Relaxed surfaces of Sc4Ni4Ge7 (I4/mmm)

Miller indices refer to the conventional cell with roughly a = 13.3 Å, c = 5.2 Å. A slab's termination, or an adsorbate's site, needn't be the most stable one. Unless it was free, the lattice is the bulk crystal's, which may come from another functional.

A (100) slab (28 Ge, 16 Ni and 16 Sc atoms), relaxed in r2SCAN with the first 26 atoms held:
60
Lattice="5.2045 0 0 0 13.2656 0 0 0 26.921" pbc="T T F"
Ge 0 6.633 11.27
Ge 0 2.723 11.36
Ge 0 10.543 11.36
Sc 0 0 11.496
Ni 1.301 4.673 12.123
Ni 3.903 4.673 12.123
Ni 1.301 8.592 12.123
Ni 3.903 8.592 12.123
Sc 2.602 1.847 12.235
Sc 2.602 11.418 12.235
Ge 2.602 6.633 12.838
Ge 1.307 0 14.083
Ge 3.898 0 14.083
Sc 0 2.586 14.083
Ge 2.602 3.82 14.083
Ge 0 5.388 14.083
Ge 0 7.877 14.083
Ge 2.602 9.446 14.083
Sc 0 10.679 14.083
Ge 2.602 6.633 15.327
Sc 2.602 1.847 15.93
Sc 2.602 11.418 15.93
Ni 1.301 4.673 16.042
Ni 3.903 4.673 16.042
Ni 1.301 8.592 16.042
Ni 3.903 8.592 16.042
Ge 2.602 1.277 7.366
Ge 0 2.53 7.425
Ge 0 10.736 7.425
Ge 2.602 11.988 7.366
Sc 2.602 4.022 7.484
Sc 2.602 9.244 7.484
Ge 1.313 6.633 7.576
Ge 3.891 6.633 7.576
Ge 0 0 8.52
Sc 0 4.699 9.274
Sc 0 8.567 9.274
Ni 1.311 1.924 9.468
Ni 3.893 1.924 9.468
Ni 1.311 11.341 9.468
Ni 3.893 11.341 9.468
Sc 2.602 6.633 10.123
Ge 2.602 0 10.211
Ge 2.602 3.879 10.194
Ge 2.602 9.387 10.194
Sc 0 0 16.587
Ge 0 2.723 16.691
Ge 0 10.543 16.691
Ge 0 6.633 17.091
Ge 2.602 0 18.018
Sc 2.602 6.633 17.976
Ge 2.602 3.893 18.229
Ge 2.602 9.373 18.229
Ni 1.275 1.91 18.506
Ni 3.929 1.91 18.506
Ni 1.275 11.356 18.506
Ni 3.929 11.356 18.506
Sc 0 4.452 18.774
Sc 0 8.813 18.774
Ge 0 0 19.427

A (101) slab (42 Ge, 24 Ni and 24 Sc atoms), relaxed in r2SCAN with the first 37 atoms held:
90
Lattice="9.7345 0 0 0.6957 9.7096 0 0 0 29.4019" pbc="T T F"
Ge 9.388 8.74 12.073
Ge 1.907 1.775 12.262
Ge 9.039 4.694 12.295
Sc 7.277 6.774 12.345
Ge 5.328 8.68 12.295
Ni 6.842 3.692 12.794
Ni 4.172 6.561 12.794
Sc 6.581 0.598 13.289
Ge 4.672 2.649 13.289
Ge 2.976 4.471 13.289
Sc 1.067 6.521 13.289
Ni 3.476 0.559 13.785
Ni 0.806 3.427 13.785
Sc 0.371 0.345 14.234
Ge 8.343 2.425 14.284
Ge 5.741 5.344 14.317
Ge 3.015 8.149 14.284
Ge 8.689 8.089 14.506
Sc 8.343 5.243 15.037
Sc 5.826 7.947 15.037
Ni 6.146 3.044 15.216
Ni 3.476 5.913 15.216
Ge 2.28 2.123 15.257
Ge 5.045 0.853 15.712
Ge 1.211 4.971 15.712
Ni 9.844 2.78 16.207
Ge 3.976 3.701 16.166
Ni 3.476 9.621 16.207
Sc 7.648 0.581 16.387
Sc 1.126 7.586 16.387
Ge 7.997 7.444 16.918
Ge 0.516 0.48 17.107
Ge 7.648 3.399 17.14
Ge 3.937 7.385 17.14
Sc 5.885 5.479 17.19
Ni 5.451 2.397 17.639
Ni 2.78 5.265 17.639
Ge 5.837 0.136 7.527
Ge 0.552 5.812 7.527
Sc 8.47 7.885 7.553
Ni 8.176 5.059 8.193
Ni 5.63 7.794 8.193
Ge 6.052 3.94 8.335
Ge 4.362 5.754 8.335
Sc 7.831 1.92 8.408
Sc 2.475 7.673 8.408
Ni 5.064 1.787 9.051
Ni 2.145 4.924 9.051
Ge 9.769 3.73 9.285
Ge 10.107 9.408 9.318
Ge 4.419 9.477 9.285
Sc 1.795 1.671 9.371
Ge 7.018 6.533 9.563
Ge 3.705 3.449 10.155
Sc 9.696 6.546 10.238
Sc 7.222 9.204 10.238
Ni 7.541 4.269 10.451
Ni 4.797 7.217 10.451
Ge 6.446 2.136 10.916
Ge 2.591 6.277 10.916
Ge 5.335 4.966 11.281
Ni 4.141 1.187 11.358
Ni 1.48 4.046 11.358
Sc 9.062 1.893 11.489
Sc 2.536 8.904 11.489
Sc 9.392 5.24 18.135
Sc 5.898 8.993 18.135
Ge 3.21 1.307 18.207
Ge 1.533 3.109 18.207
Ni 9.072 2.118 18.5
Ni 2.76 8.898 18.5
Sc 9.488 8.832 19.098
Ge 6.914 1.158 19.234
Ge 4.34 4.04 19.185
Ge 1.649 6.814 19.234
Ge 7.273 6.771 19.413
Ni 4.707 1.708 19.972
Ni 2.04 4.573 19.972
Sc 6.947 3.928 20.083
Sc 4.414 6.649 20.083
Ge 9.687 3.519 20.465
Ge 4.202 9.411 20.465
Ni 8.66 1.389 20.814
Ni 2.005 8.538 20.814
Sc 9.386 6.313 21.245
Sc 6.967 8.911 21.245
Ge 3.044 2.834 21.252
Ge 1.095 1.019 21.417
Ge 6.625 6.168 21.777
Ge 9.648 8.982 21.937

A (211) slab (42 Ge, 24 Ni and 24 Sc atoms), relaxed in r2SCAN:
90
Lattice="9.7345 0 0 -2.087 12.0241 0 0 0 27.2308" pbc="T T F"
Ge 7.062 9.251 7.547
Sc -0.008 9.226 8.079
Ge 5.399 11.148 8.306
Ge 4.571 6.355 8.536
Ge 2.931 10.022 8.456
Ni 1.293 11.647 8.548
Sc 8.568 3.978 8.609
Ge 0.347 6.38 8.598
Ni 4.998 8.741 8.676
Ge 6.711 2.138 9.135
Ni 5.844 4.412 9.054
Sc 7.259 6.936 9.091
Sc 2.532 4.596 9.231
Ge -0.873 12.006 9.175
Ni 8.756 0.9 9.416
Ge 5.059 0.482 9.943
Ge 0.726 2.597 9.958
Sc 2.584 7.704 10.021
Sc 7.278 9.989 10.207
Ni 2.837 1.478 10.274
Ge -0.271 8.011 10.583
Ni 4.227 10.413 10.561
Ge 4.416 3.314 10.692
Sc 1.071 10.613 10.841
Ge 7.176 4.829 10.897
Ge 5.303 8.22 10.923
Ni 4.905 5.82 11.001
Ni 8.267 2.615 11.239
Sc 0.063 5.209 11.323
Ge 7.716 0.162 11.4
Ge 2.653 5.652 11.862
Sc 0.655 0.482 11.975
Ni 2.177 3.203 12.003
Ge 6.05 2.36 12.321
Sc 7.329 7.166 12.428
Ge 3.034 9.514 12.45
Ni 3.409 11.966 12.419
Ge 3.281 1.015 12.544
Ge -1.037 9.693 12.646
Ni 4.146 7.363 12.883
Sc 1.095 7.725 13.142
Sc 5.819 10.043 13.104
Ge -0.017 3.018 13.167
Ni 7.523 4.106 13.275
Ge 5.377 5.278 13.31
Ge 3.662 3.609 13.921
Ni 1.516 4.78 13.956
Sc 7.944 1.162 14.089
Ge -0.679 5.868 14.064
Sc 1.133 10.868 14.127
Ni 4.893 1.523 14.348
Ge -1.746 11.217 14.585
Ge 5.758 7.872 14.686
Sc 1.71 1.721 14.802
Ni 3.543 8.944 14.812
Ge 3.917 11.397 14.781
Ge 2.989 6.527 14.91
Ni 6.862 5.683 15.228
Sc -1.351 8.404 15.256
Ge 6.386 3.235 15.369
Ge 1.323 8.724 15.83
Sc 8.976 3.678 15.908
Ni 0.772 6.272 15.992
Ni 4.134 3.066 16.23
Ge 3.735 0.667 16.308
Ge 1.863 4.057 16.334
Sc 5.881 10.297 16.39
Ge 4.623 5.572 16.539
Ge 9.309 0.875 16.648
Ni 2.724 10.498 16.67
Ni 6.202 7.408 16.957
Sc -0.326 10.922 17.023
Sc 6.455 1.183 17.21
Ge 8.313 6.289 17.272
Ge 3.98 8.405 17.288
Ni 0.283 7.987 17.815
Sc 6.507 4.29 18
Sc 1.78 1.95 18.139
Ge 2.328 6.748 18.096
Ge 7.824 8.905 18.055
Ni 3.195 4.474 18.176
Ni 4.041 0.145 18.555
Ge 8.692 2.506 18.632
Sc 0.47 4.908 18.622
Ge 4.468 2.531 18.695
Ni 5.659 9.264 18.683
Ge 4.021 10.889 18.775
Ge 1.553 9.763 18.925
Sc 6.96 11.685 19.151
Ge -0.11 11.659 19.684

A (301) slab (56 Ge, 32 Ni and 32 Sc atoms), relaxed in r2SCAN:
120
Lattice="12.2039 0 0 4.994 11.1353 0 0 0 28.3793" pbc="T T F"
Ge 12.432 10.719 7.534
Sc 8.273 5.374 7.834
Ge 6.702 7.633 7.848
Ge 9.702 3.012 7.872
Ge 16.587 10.779 7.886
Ge 14.415 9.263 8.198
Ge 4.452 2.921 8.301
Ni 4.526 8.473 8.324
Ni 9.51 0.658 8.361
Sc 7.16 2.238 8.741
Ni 11.213 4.693 8.695
Ni 8.861 8.28 8.697
Sc 5.002 5.64 8.8
Ge 12.643 6.637 8.942
Ge 11.236 8.748 8.893
Sc 4.861 0.007 9.019
Sc 1.99 4.334 9.082
Sc 11.898 1.934 9.337
Sc 6.636 10.082 9.308
Ni 14.82 7.322 9.731
Ge 2.633 1.681 9.753
Ge 9.725 6.291 9.786
Ni 12.815 10.571 9.957
Ge 7.092 4.579 10.241
Ni 9.409 3.793 10.273
Ni 7.286 7.041 10.267
Ge 9.226 1.37 10.524
Ge 4.971 7.878 10.494
Sc 15.76 10.226 10.576
Ge 11.821 4.237 10.859
Ge 8.691 9.035 10.853
Sc 4.787 3.105 11.122
Ge 6.295 0.818 11.197
Ge 3.315 5.431 11.152
Ge 13.37 8.64 11.235
Ni 13.219 6.205 11.474
Ni 11.051 9.514 11.463
Ge 0.849 0.547 11.607
Ge 10.956 7.095 11.739
Ni 5.609 5.946 11.835
Ni 7.716 2.713 11.851
Sc 3.691 0.216 12.179
Sc 1.719 3.265 12.189
Sc 10.838 2.182 12.534
Ge 9.257 4.534 12.534
Ge 7.904 6.603 12.531
Sc 6.41 8.992 12.51
Sc 15.504 7.85 12.787
Sc 13.516 10.928 12.797
Ni 11.539 5.171 13.189
Ni 9.443 8.425 13.185
Ge 6.262 4.064 13.252
Ge 16.374 10.608 13.331
Ni 6.125 1.604 13.541
Ni 3.972 4.931 13.532
Ge 3.772 2.432 13.717
Ge 13.842 5.712 13.79
Ge 10.888 10.294 13.798
Sc 12.453 8.059 13.932
Ge 8.466 2.126 14.19
Ge 5.403 6.854 14.189
Sc 1.416 0.921 14.447
Ge 12.23 3.267 14.589
Ge 7.975 9.821 14.581
Ge 10.097 6.548 14.662
Ni 9.896 4.048 14.847
Ni 7.743 7.375 14.839
Ge 14.692 9.506 15.048
Ge 7.607 4.915 15.127
Ni 4.426 0.555 15.194
Ni 2.329 3.809 15.191
Sc 10.568 1.13 15.592
Sc 5.347 9.187 15.582
Ge 5.965 2.377 15.848
Ge 4.611 4.445 15.846
Sc 15.235 6.797 15.846
Sc 12.453 11.123 15.869
Sc 12.15 5.715 16.19
Sc 10.178 8.763 16.201
Ni 8.259 3.034 16.545
Ni 6.152 6.267 16.529
Ge 2.912 1.884 16.64
Ge 13.02 8.432 16.772
Ni 12.854 2.774 16.905
Ni 7.811 10.601 16.917
Ge 0.499 0.34 17.144
Ge 10.554 3.548 17.228
Ge 7.573 8.161 17.183
Sc 9.081 5.875 17.257
Ge 14.251 4.743 17.521
Ge 10.172 11.08 17.526
Sc 15.306 9.889 17.803
Ge 8.898 1.102 17.885
Ge 4.643 7.609 17.855
Ni 6.582 1.938 18.113
Ge 6.776 4.4 18.139
Ni 4.459 5.186 18.106
Ni 6.048 9.544 18.422
Ni 11.252 1.658 18.648
Ge 4.144 2.689 18.593
Ge 11.235 7.298 18.627
Sc 14.174 7.046 19.043
Sc 12.227 10.032 19.071
Sc 11.879 4.646 19.297
Ge 1.225 2.343 19.438
Sc 9.007 8.973 19.361
Ge 2.633 0.232 19.486
Sc 8.866 3.34 19.579
Sc 6.709 6.742 19.639
Ni 5.008 0.699 19.682
Ni 2.656 4.286 19.684
Ni 4.359 8.321 20.018
Ni 9.342 0.506 20.056
Ge 9.417 6.058 20.078
Ge 16.651 10.851 20.182
Ge 7.166 1.346 20.531
Sc 5.596 3.606 20.545
Ge 4.167 5.967 20.507
Ge 14.479 9.336 20.493
Ge 6.43 9.396 20.845

A (110) slab (28 Ge, 16 Ni and 16 Sc atoms), relaxed in r2SCAN with the first 30 atoms held:
60
Lattice="5.2045 0 0 2.6023 9.3802 0 0 0 32.5512" pbc="T T F"
Ge 1.307 0 13.02
Ge 3.898 0 13.02
Sc 2.602 2.613 13.02
Ge 5.205 3.851 13.02
Ge 2.602 5.53 13.02
Sc 5.205 6.768 13.02
Sc 5.205 1.829 14.849
Sc 2.602 7.551 14.849
Ni 1.301 4.69 14.939
Ni 3.903 4.69 14.939
Sc 2.602 0 15.633
Ge 2.602 2.701 15.721
Ge 5.205 6.679 15.721
Ge 5.205 3.81 16.83
Ge 2.602 5.57 16.83
Ge 0 0 16.871
Ni 1.301 1.919 17.71
Ni 3.903 1.919 17.71
Ni 3.903 7.461 17.71
Ni 6.506 7.461 17.71
Ge 2.602 0 18.55
Ge 2.602 3.81 18.59
Ge 5.205 5.57 18.59
Ge 5.205 2.701 19.699
Ge 2.602 6.679 19.699
Sc 0 0 19.788
Ni 1.301 4.69 20.481
Ni 3.903 4.69 20.481
Sc 2.602 1.829 20.572
Sc 5.205 7.551 20.572
Ge 2.609 3.534 7.397
Ge 5.198 5.846 7.397
Ge 2.602 0 7.596
Ni 1.335 1.865 8.556
Ni 3.874 1.866 8.563
Ni 3.933 7.515 8.563
Ni 6.472 7.516 8.556
Ge 5.209 3.829 8.966
Ge 2.598 5.551 8.966
Ge 0 0 9.105
Ge 2.603 2.788 10.342
Ge 5.204 6.592 10.342
Sc 2.602 0 10.493
Ni 1.301 4.69 11.098
Ni 3.903 4.69 11.101
Sc 5.204 1.872 11.17
Sc 2.602 7.509 11.17
Ge 1.316 0.002 22.435
Sc 5.204 2.595 22.393
Ge 2.602 3.878 22.38
Ge 5.205 5.503 22.38
Sc 2.602 6.785 22.393
Ge 6.491 9.378 22.435
Ni 1.301 4.69 24.237
Ni 3.903 4.69 24.237
Sc 2.602 1.953 24.301
Sc 5.204 7.428 24.301
Sc 0 0 24.906
Ge 5.204 2.842 25.118
Ge 2.603 6.539 25.118

A (310) slab (42 Ge, 24 Ni and 24 Sc atoms), relaxed in r2SCAN:
90
Lattice="5.2045 0 0 2.6023 20.9747 0 0 0 27.0062" pbc="T T F"
Ge 2.602 3.01 7.573
Ge 2.602 11.992 7.64
Sc 2.602 18.088 7.731
Sc 5.205 15.782 7.798
Ge 5.205 4.53 8.027
Sc 5.205 10.787 8.128
Ge 5.205 1.649 8.209
Ge 2.602 15.366 8.292
Ge 5.205 18.527 8.303
Sc 2.602 5.837 8.479
Ni 3.884 20.539 8.704
Ni 6.525 20.539 8.704
Ni 3.938 13.424 8.98
Ni 6.471 13.424 8.98
Ge 1.297 8.352 9.306
Ge 3.908 8.352 9.306
Ni 1.291 3.322 9.749
Ni 3.914 3.322 9.749
Ge 2.602 1.285 9.761
Sc 2.602 10.735 10.126
Ni 3.926 17.173 10.112
Ni 6.483 17.173 10.112
Ge 2.602 19.218 10.186
Ge 5.205 15.065 10.31
Sc 5.205 6.024 10.439
Ge 5.205 11.984 10.52
Ge 2.602 4.928 11.043
Ge 2.602 13.491 10.993
Sc 5.205 0.843 11.056
Sc 5.205 19.818 11.11
Sc 5.205 9.526 11.663
Ge 2.602 15.885 11.724
Ge 5.205 3.46 11.792
Sc 2.602 7.571 11.765
Sc 2.602 2.33 12.328
Ge 5.205 17.37 12.282
Ni 3.903 12.203 12.636
Ni 6.506 12.203 12.636
Ge 5.205 14.288 12.62
Sc 2.602 18.523 12.721
Ge 2.602 10.119 12.765
Ge 5.205 7.138 12.939
Ni 1.302 5.031 13.142
Ni 3.903 5.031 13.142
Ge 1.309 0 13.503
Ge 3.895 0 13.503
Ni 3.904 15.944 13.864
Ni 6.505 15.944 13.864
Ge 2.602 13.837 14.067
Ge 5.205 10.855 14.241
Sc 5.205 2.452 14.285
Ge 2.602 6.686 14.386
Ni 1.301 8.772 14.37
Ni 3.904 8.772 14.37
Ge 2.602 3.604 14.725
Sc 5.205 18.644 14.679
Sc 5.205 13.404 15.241
Ge 2.602 17.515 15.214
Ge 5.205 5.09 15.282
Sc 2.602 11.449 15.343
Sc 2.602 1.157 15.896
Ge 5.205 7.484 16.013
Ge 5.205 16.047 15.963
Sc 2.602 20.131 15.95
Ge 2.602 8.991 16.487
Sc 2.602 14.951 16.568
Ge 2.602 5.91 16.696
Ge 5.205 1.757 16.82
Ni 1.324 3.802 16.894
Ni 3.88 3.802 16.894
Sc 5.205 10.239 16.88
Ge 5.205 19.69 17.245
Ni 3.893 17.653 17.257
Ni 6.516 17.653 17.257
Ge 3.899 12.623 17.7
Ge 6.51 12.623 17.7
Ni 1.336 7.55 18.026
Ni 3.869 7.55 18.026
Ni 1.282 0.436 18.302
Ni 3.922 0.436 18.302
Sc 5.205 15.138 18.527
Ge 2.602 2.448 18.703
Ge 5.205 5.609 18.714
Ge 2.602 19.325 18.797
Sc 2.602 10.188 18.878
Ge 2.602 16.444 18.979
Sc 2.602 5.193 19.209
Sc 5.205 2.886 19.276
Ge 5.205 8.983 19.366
Ge 5.205 17.965 19.434

A (100) slab (56 Ge, 32 Ni and 32 Sc atoms), relaxed in r2SCAN:
120
Lattice="5.2045 0 0 0 26.5312 0 0 0 28.1656" pbc="T T F"
Ge 2.602 14.278 7.506
Ge 0 15.808 7.464
Sc 2.602 17.248 7.504
Sc 2.602 22.548 7.504
Ge 0 23.988 7.464
Ge 2.602 25.519 7.506
Ge 1.315 19.898 7.583
Ge 3.889 19.898 7.583
Ge 0 0.054 8.514
Ge 0 13.211 8.514
Sc 0 17.987 9.29
Sc 0 21.81 9.29
Sc 0 4.445 9.389
Sc 0 8.821 9.389
Ni 1.291 15.249 9.492
Ni 3.913 15.249 9.492
Ni 1.291 24.548 9.492
Ni 3.913 24.548 9.492
Ni 1.274 1.866 9.643
Ni 3.93 1.866 9.643
Ni 1.274 11.399 9.643
Ni 3.93 11.399 9.643
Ge 2.602 3.878 9.929
Ge 2.602 9.387 9.929
Ge 2.602 13.333 10.141
Sc 2.602 19.898 10.143
Ge 2.602 26.464 10.141
Sc 2.602 6.633 10.193
Ge 2.602 17.167 10.206
Ge 2.602 22.63 10.206
Ge 0 6.633 11.069
Ge 0 19.898 11.252
Ge 0 16.009 11.391
Ge 0 23.788 11.391
Ge 0 2.709 11.456
Ge 0 10.557 11.456
Sc 0 13.297 11.494
Sc 0 26.5 11.494
Ni 1.311 4.678 12.086
Ni 3.894 4.678 12.086
Ni 1.311 8.588 12.086
Ni 3.894 8.588 12.086
Ni 1.302 17.943 12.134
Ni 3.902 17.943 12.134
Ni 1.302 21.854 12.134
Ni 3.902 21.854 12.134
Sc 2.602 1.852 12.184
Sc 2.602 11.414 12.184
Sc 2.602 15.113 12.244
Sc 2.602 24.684 12.244
Ge 2.602 6.633 12.86
Ge 2.602 19.898 12.859
Sc 0 2.564 14.083
Ge 2.602 3.816 14.083
Ge 0 5.384 14.083
Ge 0 7.881 14.083
Ge 2.602 9.449 14.083
Sc 0 10.701 14.083
Ge 1.311 13.269 14.083
Ge 3.894 13.269 14.083
Sc 0 15.848 14.083
Ge 2.602 17.089 14.083
Ge 0 18.654 14.083
Ge 0 21.142 14.083
Ge 2.602 22.708 14.083
Sc 0 23.949 14.083
Ge 1.311 26.528 14.083
Ge 3.894 26.528 14.083
Ge 2.602 6.633 15.305
Ge 2.602 19.898 15.307
Sc 2.602 15.113 15.922
Sc 2.602 24.684 15.922
Sc 2.602 1.852 15.982
Sc 2.602 11.414 15.982
Ni 1.302 17.943 16.032
Ni 3.902 17.943 16.032
Ni 1.302 21.854 16.032
Ni 3.902 21.854 16.032
Ni 1.311 4.678 16.079
Ni 3.894 4.678 16.079
Ni 1.311 8.588 16.079
Ni 3.894 8.588 16.079
Ge 0 2.709 16.709
Ge 0 10.557 16.709
Sc 0 13.297 16.672
Sc 0 26.5 16.672
Ge 0 16.009 16.774
Ge 0 23.788 16.774
Ge 0 19.898 16.914
Ge 0 6.633 17.097
Sc 2.602 6.633 17.973
Ge 2.602 13.333 18.025
Ge 2.602 17.167 17.96
Sc 2.602 19.898 18.022
Ge 2.602 22.63 17.96
Ge 2.602 26.464 18.025
Ge 2.602 3.878 18.236
Ge 2.602 9.387 18.236
Ni 1.274 1.866 18.522
Ni 3.93 1.866 18.522
Ni 1.274 11.399 18.522
Ni 3.93 11.399 18.522
Ni 1.291 15.249 18.674
Ni 3.913 15.249 18.674
Ni 1.291 24.548 18.674
Ni 3.913 24.548 18.674
Sc 0 4.445 18.777
Sc 0 8.821 18.777
Sc 0 17.987 18.876
Sc 0 21.81 18.876
Ge 0 0.054 19.652
Ge 0 13.211 19.652
Ge 1.315 19.898 20.583
Ge 3.889 19.898 20.583
Ge 2.602 14.278 20.659
Ge 0 15.808 20.702
Sc 2.602 17.248 20.662
Sc 2.602 22.548 20.662
Ge 0 23.988 20.702
Ge 2.602 25.519 20.659
